Relaxed structures from a DFT study of B on C's site next to P on Si's site in SiC (P63mc); 4H polytype, on the C site with 4 Si at 1.89 Å and the Si site with 4 C at 1.88 to 1.89 Å

They can include metastable forms, forms that only their symmetry keeps from distorting, and reference structures, such as a clean host or a free molecule. Many lattices were held, and may come from another functional. Learned potentials proposed many of the starting structures, and made any amorphous part.

A supercell with the defect (1 B, 79 C, 1 P and 79 Si atoms), relaxed in r2SCAN:
160
Lattice="-6.1558 10.6622 0 7.6948 -2.6655 -10.0772 -12.3116 -5.3311 0" pbc="T T T"
Si -6.147 -5.325 -10.064
Si -3.087 -5.327 -10.063
Si -0.002 -5.332 -10.074
Si -7.693 -2.665 -10.076
Si -4.615 -2.662 -10.075
Si 4.617 -2.676 -10.064
Si -9.224 0.005 -10.064
Si -6.152 -0.001 -10.074
Si 3.08 0 -10.075
Si -7.695 2.655 -10.063
Si 1.54 2.667 -10.075
Si -3.082 5.329 -10.074
Si -0.009 5.337 -10.064
C -6.169 -5.305 -8.185
C -3.064 -5.303 -8.184
C -7.695 -2.665 -8.19
C -4.617 -2.662 -8.188
C -1.537 -2.656 -8.191
C 1.529 -2.665 -8.19
C 4.585 -2.667 -8.185
C -9.218 -0.023 -8.186
C -6.152 0 -8.187
C -3.077 -0.001 -8.19
C 0.002 0.003 -8.191
C 3.077 0.001 -8.189
B -10.773 2.667 -8.245
C -7.664 2.665 -8.185
C -4.607 2.665 -8.189
C -1.541 2.658 -8.191
C 1.54 2.666 -8.189
C -6.156 5.332 -8.187
C -3.082 5.329 -8.187
C -0.018 5.306 -8.186
Si -4.618 -6.186 -7.555
Si -0.005 -3.552 -7.56
Si -6.162 -3.546 -7.557
Si -3.072 -3.541 -7.557
Si -7.691 -0.896 -7.557
Si -4.615 -0.888 -7.558
Si -1.537 -0.884 -7.562
Si 1.538 -0.888 -7.562
Si 4.617 -0.889 -7.558
Si -9.206 1.761 -7.555
Si -6.143 1.778 -7.557
Si -3.076 1.774 -7.56
Si 0.001 1.779 -7.562
Si 3.078 1.778 -7.559
Si -7.696 4.443 -7.556
Si -4.619 4.442 -7.558
Si -1.547 4.431 -7.558
Si 1.538 4.444 -7.558
Si -3.093 7.109 -7.557
Si -0.03 7.092 -7.555
C -7.695 -6.22 -5.662
C -9.234 -3.553 -5.664
C -6.157 -3.551 -5.662
C -3.078 -3.549 -5.662
C -10.774 -0.886 -5.662
C -7.694 -0.889 -5.662
C -4.617 -0.887 -5.663
C -1.539 -0.887 -5.667
C 1.539 -0.888 -5.667
C -12.323 1.772 -5.651
C -9.225 1.772 -5.651
C -6.153 1.777 -5.662
C -3.078 1.777 -5.664
C 0 1.78 -5.667
C -7.698 4.443 -5.661
C -4.619 4.442 -5.663
C -1.543 4.441 -5.662
C -10.774 4.455 -5.651
C -6.159 7.109 -5.664
C -3.083 7.108 -5.662
Si 0.001 0.002 -5.053
Si -10.773 2.666 -5.053
Si -6.155 -5.329 -5.037
Si -7.694 -2.664 -5.039
Si -4.617 -2.664 -5.04
Si -1.54 -2.664 -5.043
Si -9.231 0.001 -5.037
Si -6.156 0.001 -5.04
Si -3.078 0 -5.044
Si 3.08 0 -5.044
Si -7.694 2.665 -5.037
Si -4.617 2.666 -5.04
Si -1.54 2.666 -5.043
Si 1.54 2.669 -5.044
Si -9.235 5.334 -5.037
Si -6.158 5.33 -5.041
Si -3.08 5.331 -5.04
Si -0.003 5.332 -5.037
Si -4.619 7.997 -5.043
Si -1.541 7.995 -5.037
C -9.235 -5.332 -3.152
C -10.773 -2.666 -3.152
C -3.077 -0.001 -3.152
C 0 0 -3.165
C -10.773 2.665 -3.154
C -4.616 2.665 -3.151
C -1.538 2.665 -3.151
C -6.156 5.331 -3.152
C -7.695 7.998 -3.151
C -4.618 7.997 -3.151
C -7.695 -2.666 -3.15
C -4.617 -2.665 -3.15
C -12.312 -0.003 -3.147
C -9.233 -0.003 -3.147
C -6.155 -0.001 -3.15
C -13.854 2.666 -3.147
C -7.692 2.666 -3.148
C -12.315 5.333 -3.147
C -9.232 5.333 -3.147
C -3.078 5.33 -3.149
Si -10.775 -4.445 -2.542
Si -7.696 -4.442 -2.519
Si -12.311 -1.777 -2.519
Si -9.233 -1.779 -2.519
Si -6.156 -1.778 -2.519
Si -3.079 -1.778 -2.52
Si -13.85 0.888 -2.519
Si -10.772 0.89 -2.521
Si -7.694 0.888 -2.52
Si -4.616 0.889 -2.522
Si -1.535 0.886 -2.542
Si -15.389 3.553 -2.519
Si -12.31 3.553 -2.521
Si -9.233 3.553 -2.522
Si -6.155 3.554 -2.52
Si -3.078 3.553 -2.521
Si -10.773 6.219 -2.519
Si -7.693 6.22 -2.521
Si -4.618 6.219 -2.521
Si -6.156 8.889 -2.541
C -10.815 -4.468 -0.634
C -12.311 -1.777 -0.623
C -9.239 -1.789 -0.625
C -6.157 -1.778 -0.624
C -13.85 0.888 -0.624
C -10.771 0.889 -0.625
C -7.691 0.886 -0.626
C -4.603 0.889 -0.627
C -1.497 0.864 -0.634
C -3.072 3.546 -0.627
C -15.389 3.554 -0.623
C -12.311 3.554 -0.625
C -9.23 3.557 -0.626
C -6.152 3.555 -0.625
C -13.863 6.22 -0.625
C -10.775 6.22 -0.624
C -7.687 6.231 -0.626
C -4.621 6.228 -0.627
C -9.235 8.884 -0.624
C -6.155 8.934 -0.634
Si -9.234 -0.002 0
Si -6.152 -0.002 0
P 0 0 -0.013
Si -10.771 2.667 -0.001
Si -7.693 2.665 -0.002
Si -12.315 5.33 0.001
Si -9.233 5.334 -0.001
